Relaxed point defects in NiMnO3 (R-3)

Each is one defect in a periodic cell, named by the atoms that it adds and removes. Nearby atoms may have rearranged, and its site needn't be the most stable one. Unless it was free, the lattice is the bulk crystal's, which may come from another functional.

One Ni vacancy (Mn26Ni25O78, net moment 26 μB), relaxed in r2SCAN:
129
Lattice="-2.4402 9.862 4.5063 9.7608 -2.8177 4.5063 7.3206 7.0443 -4.5063" pbc="T T T"
Mn 7.321 7.044 -2.324
O 6.616 5.675 -1.253
O 8.859 7.118 -1.253
O 6.488 8.339 -1.253
O 4.096 4.108 -1.183
O 8.939 4.093 -1.192
O 11.476 5.72 -1.183
O 3.955 7.118 -1.192
O 9.067 9.922 -1.192
O 6.39 11.305 -1.183
Ni 2.44 1.411 -0.302
Ni 14.64 5.634 -0.302
Ni 4.996 5.688 -0.292
Ni 9.657 5.709 -0.292
Ni 7.308 9.735 -0.292
Ni 4.883 14.088 -0.302
Ni 4.884 2.83 0.291
Ni 9.763 2.829 0.297
Ni 2.449 7.036 0.297
Ni 12.189 7.041 0.291
Ni 4.889 11.262 0.291
Ni 9.749 11.267 0.297
O 3.26 0.159 1.17
O 0.941 1.331 1.197
O 5.825 1.341 1.192
O 10.714 1.345 1.199
O 3.128 2.748 1.182
O 8.007 2.738 1.193
O 12.89 2.741 1.195
O 0.809 4.373 1.195
O 5.7 4.392 1.178
O 10.579 4.378 1.199
O 15.458 4.376 1.197
O 8.311 5.519 1.21
O 3.382 5.555 1.199
O 13.138 5.561 1.182
O 5.504 6.949 1.21
O 0.688 6.955 1.199
O 10.428 6.967 1.178
O 15.314 6.97 1.17
O 3.248 8.603 1.193
O 13.008 8.6 1.192
O 8.146 8.665 1.21
O 5.834 9.774 1.178
O 10.707 9.792 1.193
O 3.13 11.191 1.192
O 8 11.199 1.199
O 5.697 12.823 1.182
O 10.56 12.833 1.199
O 3.388 14.003 1.17
O 8.263 14.02 1.195
O 5.562 15.425 1.197
Mn 4.877 0.003 2.102
Mn 9.762 0.004 2.102
Mn 2.443 4.224 2.107
Mn 7.339 4.245 2.083
Mn 12.202 4.23 2.107
Mn 0.002 8.45 2.102
Mn 4.887 8.428 2.083
Mn 14.64 8.449 2.102
Mn 9.735 8.46 2.083
Mn 2.445 12.681 2.102
Mn 7.317 12.679 2.107
Mn 12.197 12.679 2.102
Mn 2.445 1.407 2.385
Mn 7.318 1.416 2.407
Mn 12.212 1.417 2.412
Mn 0.002 5.621 2.412
Mn 4.878 5.647 2.402
Mn 9.752 5.627 2.402
Mn 14.641 5.64 2.385
Mn 2.447 9.861 2.407
Mn 7.332 9.858 2.402
Mn 12.196 9.856 2.407
Mn 4.876 14.086 2.385
Mn 9.748 14.094 2.412
O 9.077 -1.328 3.31
O 6.366 0.071 3.313
O 11.259 0.077 3.316
O 4.071 1.261 3.307
O 8.951 1.259 3.316
O 6.631 2.9 3.311
O 11.522 2.899 3.32
O 3.926 4.29 3.321
O 8.817 4.292 3.327
O 1.63 5.479 3.32
O 6.515 5.487 3.311
O 11.403 5.482 3.321
O -0.682 7.117 3.316
O 4.189 7.125 3.327
O 9.072 7.125 3.311
O 13.954 7.122 3.307
O 1.495 8.525 3.316
O 6.374 8.521 3.311
O 11.254 8.519 3.311
O -0.809 9.709 3.31
O 4.077 9.714 3.311
O 8.956 9.716 3.327
O 13.837 9.705 3.313
O 11.516 11.349 3.316
O 1.759 11.357 3.313
O 6.633 11.361 3.321
O 3.937 12.75 3.307
O 8.81 12.755 3.32
O 13.693 12.752 3.31
O 11.385 13.938 3.316
Ni 4.88 2.817 4.209
Ni 9.764 2.813 4.219
Ni 2.435 7.044 4.219
Ni 7.321 7.044 4.196
Ni 12.202 7.044 4.209
Ni 4.88 11.272 4.209
Ni 9.763 11.276 4.219
Ni 9.761 -0.007 4.802
Ni 7.319 4.225 4.794
Ni -0.007 8.456 4.802
Ni 4.88 8.456 4.794
Ni 9.763 8.452 4.794
Ni 12.207 12.684 4.802
O 8.268 2.741 5.705
O 5.562 4.146 5.699
O 8.132 5.785 5.696
O 5.825 6.972 5.696
O 10.709 6.971 5.699
O 3.121 8.376 5.705
O 8.006 8.376 5.696
O 5.69 10.016 5.699
O 10.574 10.016 5.705
Mn 7.321 7.044 6.903
